Relaxed structures from a DFT study of an adlayer of NH2 on Mo/N-terminated β-Mo2N(001)

They can include metastable forms and reference structures, such as a clean host or a free molecule. Learned potentials proposed many of the starting structures, and made any amorphous part.

A slab (H22Mo72N47), relaxed in rev-vdW-DF2 with the first 72 atoms held:
141
Lattice="12.0037 0 0 -3.0009 9.0027 0 0 0 27.5" pbc="T T F"
Mo 1.511 1.5 6
Mo 7.512 1.5 6
Mo -1.49 4.501 6
Mo 4.511 4.501 6
Mo 1.51 7.502 6
Mo 7.512 7.502 6
N 0.01 0 6.094
N 6.012 0 6.094
N 3.011 3.001 6.094
N 9.013 3.001 6.094
N 0.01 6.002 6.094
N 6.012 6.002 6.094
Mo 4.511 1.5 6.189
Mo 10.513 1.5 6.189
Mo 1.511 4.501 6.189
Mo 7.512 4.501 6.189
Mo -1.49 7.502 6.189
Mo 4.511 7.502 6.189
Mo 3.011 0 7.997
Mo 9.013 0 7.997
Mo 0.01 3.001 7.997
Mo 6.012 3.001 7.997
Mo 3.011 6.002 7.997
Mo 9.013 6.002 7.997
N 1.511 1.5 8.091
N 7.512 1.5 8.091
N -1.49 4.501 8.091
N 4.511 4.501 8.091
N 1.51 7.502 8.091
N 7.512 7.502 8.091
Mo 0.01 0 8.185
Mo 6.012 0 8.185
Mo 3.011 3.001 8.185
Mo 9.013 3.001 8.185
Mo 0.01 6.002 8.185
Mo 6.012 6.002 8.185
Mo 4.511 1.5 9.993
Mo 10.513 1.5 9.993
Mo 1.511 4.501 9.993
Mo 7.512 4.501 9.993
Mo -1.49 7.502 9.993
Mo 4.511 7.502 9.993
N 3.011 0 10.088
N 9.013 0 10.088
N 0.01 3.001 10.088
N 6.012 3.001 10.088
N 3.011 6.002 10.088
N 9.013 6.002 10.088
Mo 1.511 1.5 10.182
Mo 7.512 1.5 10.182
Mo -1.49 4.501 10.182
Mo 4.511 4.501 10.182
Mo 1.51 7.502 10.182
Mo 7.512 7.502 10.182
Mo 0.01 0 11.99
Mo 6.012 0 11.99
Mo 3.011 3.001 11.99
Mo 9.013 3.001 11.99
Mo 0.01 6.002 11.99
Mo 6.012 6.002 11.99
N 4.511 1.5 12.084
N 10.513 1.5 12.084
N 1.511 4.501 12.084
N 7.512 4.501 12.084
N -1.49 7.502 12.084
N 4.511 7.502 12.084
Mo 3.011 0 12.178
Mo 9.013 0 12.178
Mo 0.01 3.001 12.178
Mo 6.012 3.001 12.178
Mo 3.011 6.002 12.178
Mo 9.013 6.002 12.178
Mo 1.512 1.507 13.993
N 3.014 3.009 13.993
N 9.005 2.993 14.011
N 0.025 5.995 14.017
N 6.03 6.016 14.013
N 0.021 0.011 14.083
Mo -1.48 4.518 14.128
Mo 4.497 4.492 14.082
Mo 1.511 7.529 14.126
N 3.012 8.993 14.09
Mo 4.459 1.49 14.228
Mo 7.483 1.5 14.165
Mo 10.515 1.533 14.226
Mo 7.555 4.492 14.222
Mo 4.511 7.423 14.221
Mo -1.422 7.53 14.241
Mo 7.501 7.533 14.156
Mo 1.514 4.495 14.259
N 1.464 1.543 16.044
Mo -0.01 2.994 16.001
Mo 9.033 5.989 16.016
Mo 2.983 6.061 15.998
Mo -0.166 8.925 15.97
Mo 3.05 2.99 16.098
Mo 5.977 2.978 16.136
Mo 9.114 3.097 16.124
N 4.422 4.52 16.141
Mo 6.114 5.765 16.067
Mo 0.117 6.022 16.146
Mo 6.052 8.96 16.116
Mo 6.21 0.135 16.17
N 7.671 1.649 16.211
N -1.402 4.59 16.225
N 7.458 7.347 16.24
N 1.526 7.643 16.235
Mo 8.934 8.943 16.155
N 10.503 0.387 17.706
N 5.556 1.493 17.703
N 6.385 4.457 17.741
N 4.633 8.504 17.688
N -1.497 8.65 17.679
N 3.212 6.105 18.029
H 4.497 7.537 18.031
H 10.488 1.32 18.129
H 4.591 1.476 18.052
N 3.059 2.887 18.122
N 0.012 3.012 18.05
N 0.059 6.021 18.147
N 9.065 6.025 18.065
N 9.107 3.067 18.152
H 7.292 4.358 18.211
H -1.55 7.753 18.175
H 1.54 0.419 18.353
H 5.63 4.493 18.434
H 7.479 8.679 18.444
H 7.726 0.131 18.493
H 6.192 1.575 18.504
H 0.22 3.928 18.474
H 9.147 5.091 18.493
H 3.162 5.174 18.456
H 8.285 6.511 18.516
H 2.591 6.73 18.547
H 0.408 2.242 18.591
H 2.17 2.881 18.624
H 10.044 3.188 18.575
H -0.862 5.88 18.58
H 8.563 2.384 18.682
H 3.802 3.228 18.733
H 0.614 6.669 18.708

A slab (H22Mo72N47), relaxed in rev-vdW-DF2 with the first 72 atoms held:
141
Lattice="12.0037 0 0 -3.0009 9.0027 0 0 0 27.5" pbc="T T F"
Mo 1.511 1.5 6
Mo 7.512 1.5 6
Mo -1.49 4.501 6
Mo 4.511 4.501 6
Mo 1.51 7.502 6
Mo 7.512 7.502 6
N 0.01 0 6.094
N 6.012 0 6.094
N 3.011 3.001 6.094
N 9.013 3.001 6.094
N 0.01 6.002 6.094
N 6.012 6.002 6.094
Mo 4.511 1.5 6.189
Mo 10.513 1.5 6.189
Mo 1.511 4.501 6.189
Mo 7.512 4.501 6.189
Mo -1.49 7.502 6.189
Mo 4.511 7.502 6.189
Mo 3.011 0 7.997
Mo 9.013 0 7.997
Mo 0.01 3.001 7.997
Mo 6.012 3.001 7.997
Mo 3.011 6.002 7.997
Mo 9.013 6.002 7.997
N 1.511 1.5 8.091
N 7.512 1.5 8.091
N -1.49 4.501 8.091
N 4.511 4.501 8.091
N 1.51 7.502 8.091
N 7.512 7.502 8.091
Mo 0.01 0 8.185
Mo 6.012 0 8.185
Mo 3.011 3.001 8.185
Mo 9.013 3.001 8.185
Mo 0.01 6.002 8.185
Mo 6.012 6.002 8.185
Mo 4.511 1.5 9.993
Mo 10.513 1.5 9.993
Mo 1.511 4.501 9.993
Mo 7.512 4.501 9.993
Mo -1.49 7.502 9.993
Mo 4.511 7.502 9.993
N 3.011 0 10.088
N 9.013 0 10.088
N 0.01 3.001 10.088
N 6.012 3.001 10.088
N 3.011 6.002 10.088
N 9.013 6.002 10.088
Mo 1.511 1.5 10.182
Mo 7.512 1.5 10.182
Mo -1.49 4.501 10.182
Mo 4.511 4.501 10.182
Mo 1.51 7.502 10.182
Mo 7.512 7.502 10.182
Mo 0.01 0 11.99
Mo 6.012 0 11.99
Mo 3.011 3.001 11.99
Mo 9.013 3.001 11.99
Mo 0.01 6.002 11.99
Mo 6.012 6.002 11.99
N 4.511 1.5 12.084
N 10.513 1.5 12.084
N 1.511 4.501 12.084
N 7.512 4.501 12.084
N -1.49 7.502 12.084
N 4.511 7.502 12.084
Mo 3.011 0 12.178
Mo 9.013 0 12.178
Mo 0.01 3.001 12.178
Mo 6.012 3.001 12.178
Mo 3.011 6.002 12.178
Mo 9.013 6.002 12.178
N 0.005 0.012 14.003
Mo 7.516 1.514 14.014
N 3.02 3.012 14.024
N 9.015 2.991 14.009
Mo -1.479 4.508 14.034
N 2.993 8.984 14
Mo 1.486 1.491 14.146
N 0.007 5.988 14.123
N 6.021 6.009 14.091
Mo 7.519 7.486 14.071
Mo 4.481 1.516 14.22
Mo 1.504 4.446 14.227
Mo 4.549 4.501 14.186
Mo 7.583 4.507 14.235
Mo -1.511 7.521 14.229
Mo 1.528 7.47 14.169
Mo 4.519 7.575 14.211
Mo 10.491 1.499 14.261
Mo -0.074 8.916 15.946
Mo 5.959 0.269 16.049
Mo 0.001 3.052 16.002
Mo 9.029 5.992 15.971
Mo 6.001 8.931 15.957
Mo 11.93 0.005 16.121
N 7.644 1.541 16.066
Mo 2.933 2.85 16.135
Mo 6.072 3.014 16.133
Mo 9.077 3.034 16.142
N -1.389 4.599 16.125
Mo 3.001 6.011 16.089
N 4.345 4.318 16.242
Mo 5.796 5.834 16.169
Mo 0.204 6.215 16.202
N 7.459 7.41 16.162
N 1.689 7.721 16.24
N 1.427 1.413 16.251
N 6.476 4.492 17.701
N 1.625 5.626 17.718
N 4.387 6.479 17.672
N -0.4 7.73 17.71
N 5.727 1.516 17.751
H 7.417 4.777 18.037
N 8.966 5.933 18.005
H 4.465 7.456 18
N 5.715 8.897 17.982
N 11.845 0.082 18.126
N 9.153 2.887 18.121
N 0.014 3.14 18.057
H 1.643 4.676 18.095
H -1.335 7.794 18.131
H 4.82 1.636 18.216
N 3.026 2.714 18.18
H 8.786 0.835 18.396
H 6.495 1.485 18.429
H 0.31 7.838 18.443
H 0.082 0.988 18.544
H 0.925 2.955 18.49
H -0.358 4.004 18.461
H 5.839 4.392 18.499
H 9.659 5.366 18.494
H 4.283 5.852 18.477
H 1.761 6.296 18.483
H 8.778 6.794 18.523
H 10.069 2.764 18.574
H 6.207 8.213 18.562
H 7.973 8.775 18.562
H 2.642 1.944 18.73
H 8.402 3.089 18.784
H 3.579 3.331 18.777

A slab (H22Mo72N47), relaxed in rev-vdW-DF2 with the first 72 atoms held:
141
Lattice="12.0037 0 0 -3.0009 9.0027 0 0 0 27.5" pbc="T T F"
Mo 1.511 1.5 6
Mo 7.512 1.5 6
Mo -1.49 4.501 6
Mo 4.511 4.501 6
Mo 1.51 7.502 6
Mo 7.512 7.502 6
N 0.01 0 6.094
N 6.012 0 6.094
N 3.011 3.001 6.094
N 9.013 3.001 6.094
N 0.01 6.002 6.094
N 6.012 6.002 6.094
Mo 4.511 1.5 6.189
Mo 10.513 1.5 6.189
Mo 1.511 4.501 6.189
Mo 7.512 4.501 6.189
Mo -1.49 7.502 6.189
Mo 4.511 7.502 6.189
Mo 3.011 0 7.997
Mo 9.013 0 7.997
Mo 0.01 3.001 7.997
Mo 6.012 3.001 7.997
Mo 3.011 6.002 7.997
Mo 9.013 6.002 7.997
N 1.511 1.5 8.091
N 7.512 1.5 8.091
N -1.49 4.501 8.091
N 4.511 4.501 8.091
N 1.51 7.502 8.091
N 7.512 7.502 8.091
Mo 0.01 0 8.185
Mo 6.012 0 8.185
Mo 3.011 3.001 8.185
Mo 9.013 3.001 8.185
Mo 0.01 6.002 8.185
Mo 6.012 6.002 8.185
Mo 4.511 1.5 9.993
Mo 10.513 1.5 9.993
Mo 1.511 4.501 9.993
Mo 7.512 4.501 9.993
Mo -1.49 7.502 9.993
Mo 4.511 7.502 9.993
N 3.011 0 10.088
N 9.013 0 10.088
N 0.01 3.001 10.088
N 6.012 3.001 10.088
N 3.011 6.002 10.088
N 9.013 6.002 10.088
Mo 1.511 1.5 10.182
Mo 7.512 1.5 10.182
Mo -1.49 4.501 10.182
Mo 4.511 4.501 10.182
Mo 1.51 7.502 10.182
Mo 7.512 7.502 10.182
Mo 0.01 0 11.99
Mo 6.012 0 11.99
Mo 3.011 3.001 11.99
Mo 9.013 3.001 11.99
Mo 0.01 6.002 11.99
Mo 6.012 6.002 11.99
N 4.511 1.5 12.084
N 10.513 1.5 12.084
N 1.511 4.501 12.084
N 7.512 4.501 12.084
N -1.49 7.502 12.084
N 4.511 7.502 12.084
Mo 3.011 0 12.178
Mo 9.013 0 12.178
Mo 0.01 3.001 12.178
Mo 6.012 3.001 12.178
Mo 3.011 6.002 12.178
Mo 9.013 6.002 12.178
Mo 7.508 1.51 14.017
N 3.014 3.019 14.025
N 9.02 2.987 14.015
N -0.004 6.008 14.026
N -2.987 9.002 14.013
N 2.995 8.988 13.994
Mo 1.487 1.483 14.145
Mo -1.479 4.522 14.088
N 6.023 6.005 14.098
Mo 1.516 7.506 14.111
Mo 7.518 7.485 14.087
Mo 4.482 1.522 14.215
Mo 1.506 4.453 14.234
Mo 4.542 4.509 14.197
Mo 7.585 4.501 14.243
Mo 4.516 7.568 14.217
Mo 10.494 1.492 14.267
Mo -1.501 7.495 14.264
Mo 5.92 0.215 16.041
Mo 0.015 3.021 16.015
Mo 9.031 6.01 16.003
Mo 6.003 8.937 15.962
Mo -0.045 8.987 16.03
N 7.616 1.514 16.059
Mo 2.919 2.835 16.14
Mo 6.069 3.007 16.137
Mo 9.061 3.021 16.15
Mo 0.193 5.957 16.081
Mo 2.996 6.031 16.096
Mo 8.896 8.954 16.137
N 1.376 1.406 16.239
N 4.322 4.312 16.245
N -1.414 4.568 16.181
Mo 5.779 5.819 16.179
N 7.426 7.381 16.187
N 1.565 7.643 16.187
N 5.707 1.48 17.734
N 6.471 4.486 17.712
N 1.542 5.619 17.715
N 4.372 6.472 17.69
N 9.041 5.981 18.036
H 4.472 7.446 18.023
N -0.264 8.638 17.992
N 5.7 8.893 17.98
N 11.788 0.117 18.132
N 9.109 2.88 18.137
N 0.014 3.057 18.073
H 7.407 4.765 18.055
H 4.809 1.547 18.224
N 2.987 2.755 18.17
H 1.633 4.704 18.167
H 8.773 0.832 18.393
H 6.484 1.425 18.399
H 1.664 6.358 18.413
H -1.203 8.696 18.414
H -0.128 1.088 18.475
H 0.946 2.904 18.482
H -0.372 3.911 18.486
H 5.834 4.387 18.509
H 9.692 5.345 18.5
H 4.262 5.843 18.492
H 8.993 6.869 18.541
H 6.227 8.221 18.544
H 10.01 2.755 18.615
H 0.37 8.069 18.552
H 8.013 8.681 18.631
H 2.773 1.874 18.652
H 3.607 3.334 18.738
H 8.336 3.047 18.783

A slab (H22Mo72N47), relaxed in rev-vdW-DF2 with the first 72 atoms held:
141
Lattice="12.0037 0 0 -3.0009 9.0027 0 0 0 27.5" pbc="T T F"
Mo 1.511 1.5 6
Mo 7.512 1.5 6
Mo -1.49 4.501 6
Mo 4.511 4.501 6
Mo 1.51 7.502 6
Mo 7.512 7.502 6
N 0.01 0 6.094
N 6.012 0 6.094
N 3.011 3.001 6.094
N 9.013 3.001 6.094
N 0.01 6.002 6.094
N 6.012 6.002 6.094
Mo 4.511 1.5 6.189
Mo 10.513 1.5 6.189
Mo 1.511 4.501 6.189
Mo 7.512 4.501 6.189
Mo -1.49 7.502 6.189
Mo 4.511 7.502 6.189
Mo 3.011 0 7.997
Mo 9.013 0 7.997
Mo 0.01 3.001 7.997
Mo 6.012 3.001 7.997
Mo 3.011 6.002 7.997
Mo 9.013 6.002 7.997
N 1.511 1.5 8.091
N 7.512 1.5 8.091
N -1.49 4.501 8.091
N 4.511 4.501 8.091
N 1.51 7.502 8.091
N 7.512 7.502 8.091
Mo 0.01 0 8.185
Mo 6.012 0 8.185
Mo 3.011 3.001 8.185
Mo 9.013 3.001 8.185
Mo 0.01 6.002 8.185
Mo 6.012 6.002 8.185
Mo 4.511 1.5 9.993
Mo 10.513 1.5 9.993
Mo 1.511 4.501 9.993
Mo 7.512 4.501 9.993
Mo -1.49 7.502 9.993
Mo 4.511 7.502 9.993
N 3.011 0 10.088
N 9.013 0 10.088
N 0.01 3.001 10.088
N 6.012 3.001 10.088
N 3.011 6.002 10.088
N 9.013 6.002 10.088
Mo 1.511 1.5 10.182
Mo 7.512 1.5 10.182
Mo -1.49 4.501 10.182
Mo 4.511 4.501 10.182
Mo 1.51 7.502 10.182
Mo 7.512 7.502 10.182
Mo 0.01 0 11.99
Mo 6.012 0 11.99
Mo 3.011 3.001 11.99
Mo 9.013 3.001 11.99
Mo 0.01 6.002 11.99
Mo 6.012 6.002 11.99
N 4.511 1.5 12.084
N 10.513 1.5 12.084
N 1.511 4.501 12.084
N 7.512 4.501 12.084
N -1.49 7.502 12.084
N 4.511 7.502 12.084
Mo 3.011 0 12.178
Mo 9.013 0 12.178
Mo 0.01 3.001 12.178
Mo 6.012 3.001 12.178
Mo 3.011 6.002 12.178
Mo 9.013 6.002 12.178
N 3.01 3.005 13.994
N 9.008 2.995 14.014
Mo 4.485 4.5 14.034
N 0.02 5.99 14.013
N 6.021 6.03 14.022
N 0.018 0.002 14.077
Mo 1.522 1.48 14.055
Mo 7.52 1.458 14.117
Mo 1.482 7.545 14.091
N 3.005 8.999 14.073
Mo 4.503 1.526 14.227
Mo 10.51 1.528 14.237
Mo -1.493 4.511 14.162
Mo 7.526 4.482 14.23
Mo -1.482 7.46 14.233
Mo 4.514 7.459 14.227
Mo 7.498 7.536 14.155
Mo 1.521 4.495 14.259
Mo 6.076 3.124 15.936
Mo 0.03 3.022 16.005
Mo 3.031 6.025 15.977
Mo 9.009 5.992 16.02
Mo 3.019 0.013 16.134
Mo 6.028 0.039 16.145
N 1.466 1.543 16.11
Mo 3.045 2.943 16.103
Mo 9.059 3.028 16.133
N 4.425 4.484 16.087
Mo 6.066 5.822 16.068
Mo -0.001 5.942 16.129
N 1.503 7.438 16.148
N 7.498 1.623 16.186
N 7.457 7.384 16.234
Mo 6.019 9.001 16.151
Mo 8.961 8.955 16.152
N -1.497 4.509 16.267
N 4.557 0.436 17.697
N 10.532 0.398 17.712
N 6.332 4.394 17.715
N -1.53 8.612 17.685
N 4.5 8.609 17.699
N 3.179 6.067 18.03
H 10.621 1.326 18.142
H 4.528 1.36 18.145
N 3.167 2.926 18.132
N 0.023 3.025 18.056
N 0.013 6.05 18.146
N 9.021 6.015 18.074
H -1.616 7.689 18.131
H 4.297 7.686 18.119
N 9.048 2.996 18.153
H 7.221 4.296 18.218
H 1.417 0.332 18.411
H 7.505 0.318 18.437
H 0.104 3.983 18.431
H 5.547 4.222 18.354
H 1.626 8.716 18.421
H 7.521 8.686 18.447
H 0.789 2.487 18.467
H 9.104 5.075 18.487
H 3.892 5.505 18.496
H 8.23 6.486 18.521
H 9.966 3.112 18.607
H 3.015 3.821 18.603
H -0.886 5.882 18.616
H 2.311 6.028 18.572
H 0.48 6.829 18.614
H 2.765 2.182 18.704
H 8.475 2.333 18.678

A slab (H24Mo72N48), relaxed in rev-vdW-DF2 with the first 72 atoms held:
144
Lattice="12.0037 0 0 -3.0009 9.0027 0 0 0 27.5" pbc="T T F"
Mo 1.511 1.5 6
Mo 7.512 1.5 6
Mo -1.49 4.501 6
Mo 4.511 4.501 6
Mo 1.51 7.502 6
Mo 7.512 7.502 6
N 0.01 0 6.094
N 6.012 0 6.094
N 3.011 3.001 6.094
N 9.013 3.001 6.094
N 0.01 6.002 6.094
N 6.012 6.002 6.094
Mo 4.511 1.5 6.189
Mo 10.513 1.5 6.189
Mo 1.511 4.501 6.189
Mo 7.512 4.501 6.189
Mo -1.49 7.502 6.189
Mo 4.511 7.502 6.189
Mo 3.011 0 7.997
Mo 9.013 0 7.997
Mo 0.01 3.001 7.997
Mo 6.012 3.001 7.997
Mo 3.011 6.002 7.997
Mo 9.013 6.002 7.997
N 1.511 1.5 8.091
N 7.512 1.5 8.091
N -1.49 4.501 8.091
N 4.511 4.501 8.091
N 1.51 7.502 8.091
N 7.512 7.502 8.091
Mo 0.01 0 8.185
Mo 6.012 0 8.185
Mo 3.011 3.001 8.185
Mo 9.013 3.001 8.185
Mo 0.01 6.002 8.185
Mo 6.012 6.002 8.185
Mo 4.511 1.5 9.993
Mo 10.513 1.5 9.993
Mo 1.511 4.501 9.993
Mo 7.512 4.501 9.993
Mo -1.49 7.502 9.993
Mo 4.511 7.502 9.993
N 3.011 0 10.088
N 9.013 0 10.088
N 0.01 3.001 10.088
N 6.012 3.001 10.088
N 3.011 6.002 10.088
N 9.013 6.002 10.088
Mo 1.511 1.5 10.182
Mo 7.512 1.5 10.182
Mo -1.49 4.501 10.182
Mo 4.511 4.501 10.182
Mo 1.51 7.502 10.182
Mo 7.512 7.502 10.182
Mo 0.01 0 11.99
Mo 6.012 0 11.99
Mo 3.011 3.001 11.99
Mo 9.013 3.001 11.99
Mo 0.01 6.002 11.99
Mo 6.012 6.002 11.99
N 4.511 1.5 12.084
N 10.513 1.5 12.084
N 1.511 4.501 12.084
N 7.512 4.501 12.084
N -1.49 7.502 12.084
N 4.511 7.502 12.084
Mo 3.011 0 12.178
Mo 9.013 0 12.178
Mo 0.01 3.001 12.178
Mo 6.012 3.001 12.178
Mo 3.011 6.002 12.178
Mo 9.013 6.002 12.178
N 3.006 3.002 14.011
N 9.008 3.002 14.011
N 0.015 6.001 14.011
N 6.017 6.001 14.011
N 0.01 0 14.067
N 6.012 0 14.067
Mo 1.519 1.482 14.067
Mo 7.521 1.482 14.067
Mo -1.49 4.501 14.123
Mo 4.511 4.501 14.123
Mo 1.502 7.521 14.067
Mo 7.504 7.521 14.067
Mo 4.517 1.538 14.229
Mo 10.519 1.538 14.229
Mo -1.496 7.464 14.229
Mo 4.506 7.464 14.229
Mo 1.511 4.502 14.251
Mo 7.512 4.501 14.251
Mo 0.016 3.007 15.998
Mo 6.018 3.007 15.998
Mo 3.005 5.996 15.998
Mo 9.007 5.996 15.998
Mo 0.01 0 16.136
Mo 3.011 0 16.098
Mo 6.012 0 16.136
Mo 9.013 0 16.098
N 1.518 1.585 16.122
N 7.52 1.585 16.122
Mo 3.043 3.049 16.127
Mo 9.045 3.049 16.127
Mo -0.022 5.954 16.127
Mo 5.98 5.953 16.127
N 1.503 7.418 16.121
N 7.505 7.418 16.122
N -1.49 4.501 16.222
N 4.511 4.501 16.222
N 4.519 0.372 17.672
N 10.521 0.372 17.672
N -1.497 8.63 17.672
N 4.505 8.63 17.672
N -0.003 3.016 18.047
N 5.999 3.016 18.047
N 3.025 5.987 18.048
N 9.027 5.987 18.047
H 4.525 1.294 18.122
H 10.527 1.294 18.122
N 3.116 3.013 18.119
N 9.117 3.014 18.119
N -0.094 5.988 18.119
N 5.908 5.988 18.119
H -1.502 7.708 18.122
H 4.5 7.708 18.122
H 1.531 0.352 18.395
H 7.533 0.352 18.395
H 0.152 3.964 18.426
H 6.155 3.964 18.427
H 2.866 5.04 18.428
H 8.868 5.04 18.428
H 1.49 8.65 18.395
H 7.492 8.65 18.395
H 0.602 2.352 18.53
H 6.604 2.352 18.53
H 4.052 3.151 18.538
H 10.053 3.151 18.538
H -1.03 5.852 18.538
H 4.972 5.852 18.538
H 2.424 6.654 18.532
H 8.426 6.654 18.531
H 2.482 2.533 18.756
H 8.483 2.534 18.756
H 0.545 6.462 18.757
H 6.546 6.463 18.756

A slab (H24Mo72N48), relaxed in rev-vdW-DF2 with the first 72 atoms held:
144
Lattice="12.0037 0 0 -3.0009 9.0027 0 0 0 27.5" pbc="T T F"
Mo 1.511 1.5 6
Mo 7.512 1.5 6
Mo -1.49 4.501 6
Mo 4.511 4.501 6
Mo 1.51 7.502 6
Mo 7.512 7.502 6
N 0.01 0 6.094
N 6.012 0 6.094
N 3.011 3.001 6.094
N 9.013 3.001 6.094
N 0.01 6.002 6.094
N 6.012 6.002 6.094
Mo 4.511 1.5 6.189
Mo 10.513 1.5 6.189
Mo 1.511 4.501 6.189
Mo 7.512 4.501 6.189
Mo -1.49 7.502 6.189
Mo 4.511 7.502 6.189
Mo 3.011 0 7.997
Mo 9.013 0 7.997
Mo 0.01 3.001 7.997
Mo 6.012 3.001 7.997
Mo 3.011 6.002 7.997
Mo 9.013 6.002 7.997
N 1.511 1.5 8.091
N 7.512 1.5 8.091
N -1.49 4.501 8.091
N 4.511 4.501 8.091
N 1.51 7.502 8.091
N 7.512 7.502 8.091
Mo 0.01 0 8.185
Mo 6.012 0 8.185
Mo 3.011 3.001 8.185
Mo 9.013 3.001 8.185
Mo 0.01 6.002 8.185
Mo 6.012 6.002 8.185
Mo 4.511 1.5 9.993
Mo 10.513 1.5 9.993
Mo 1.511 4.501 9.993
Mo 7.512 4.501 9.993
Mo -1.49 7.502 9.993
Mo 4.511 7.502 9.993
N 3.011 0 10.088
N 9.013 0 10.088
N 0.01 3.001 10.088
N 6.012 3.001 10.088
N 3.011 6.002 10.088
N 9.013 6.002 10.088
Mo 1.511 1.5 10.182
Mo 7.512 1.5 10.182
Mo -1.49 4.501 10.182
Mo 4.511 4.501 10.182
Mo 1.51 7.502 10.182
Mo 7.512 7.502 10.182
Mo 0.01 0 11.99
Mo 6.012 0 11.99
Mo 3.011 3.001 11.99
Mo 9.013 3.001 11.99
Mo 0.01 6.002 11.99
Mo 6.012 6.002 11.99
N 4.511 1.5 12.084
N 10.513 1.5 12.084
N 1.511 4.501 12.084
N 7.512 4.501 12.084
N -1.49 7.502 12.084
N 4.511 7.502 12.084
Mo 3.011 0 12.178
Mo 9.013 0 12.178
Mo 0.01 3.001 12.178
Mo 6.012 3.001 12.178
Mo 3.011 6.002 12.178
Mo 9.013 6.002 12.178
Mo 1.5 7.53 13.936
N 3.02 3.001 13.979
N 8.995 2.993 14.009
Mo -1.474 4.506 14.014
N 6.018 5.999 14.05
Mo 7.483 7.527 14.006
N 6 0.009 14.139
N 11.996 0.006 14.07
Mo 1.503 1.492 14.07
Mo 4.563 4.479 14.097
Mo 4.455 1.483 14.228
Mo 7.549 1.458 14.249
Mo 10.527 1.55 14.221
Mo 1.522 4.523 14.222
Mo 7.592 4.522 14.209
N 0.016 6.003 14.171
Mo -1.439 7.514 14.229
Mo 4.491 7.508 14.174
Mo 2.92 5.987 15.824
Mo 9.032 5.972 15.937
Mo -0.025 3.054 16.005
N 7.611 7.408 16.037
N 1.485 7.625 16.028
Mo -0.138 8.902 15.954
Mo 0.064 0.096 16.139
N 1.515 1.603 16.112
Mo 3.024 2.991 16.067
Mo 5.978 3.043 16.095
Mo 9.031 2.988 16.122
N -1.44 4.558 16.112
Mo 5.973 5.933 16.111
Mo 6.095 8.828 16.133
N 4.394 4.54 16.17
Mo 6.019 0.222 16.253
N 7.652 1.512 16.35
Mo 0.205 5.972 16.448
N 1.994 5.687 17.643
N 10.56 0.386 17.679
N 5.42 1.744 17.65
N 6.374 4.473 17.669
N 5.566 7.334 17.653
N -1.417 8.764 17.706
H 4.46 1.794 18.029
N 8.942 6.031 18.018
H 4.583 7.387 18.003
H 10.378 1.322 18.055
N 2.958 2.915 18.112
N 0.072 3.043 18.063
H 7.288 4.373 18.121
H 2.081 4.759 18.07
N 9.037 3.026 18.166
N 3.128 8.295 18.222
H 1.685 0.572 18.326
N -0.383 6.051 18.31
H 2.201 6.439 18.312
H -1.414 7.902 18.256
H 6.085 1.779 18.429
H 5.638 4.471 18.383
H 8.887 5.094 18.439
H 8.175 6.586 18.399
H 2.001 2.822 18.49
H -1.415 6.099 18.494
H 6.2 7.27 18.457
H 7.646 8.729 18.459
H -0.06 2.203 18.63
H -0.204 3.89 18.568
H 2.161 8.361 18.572
H 8.501 2.361 18.725
H 9.885 3.3 18.667
H 3.53 3.502 18.724
H 3.656 8.893 18.872
H 0.205 6.031 19.145
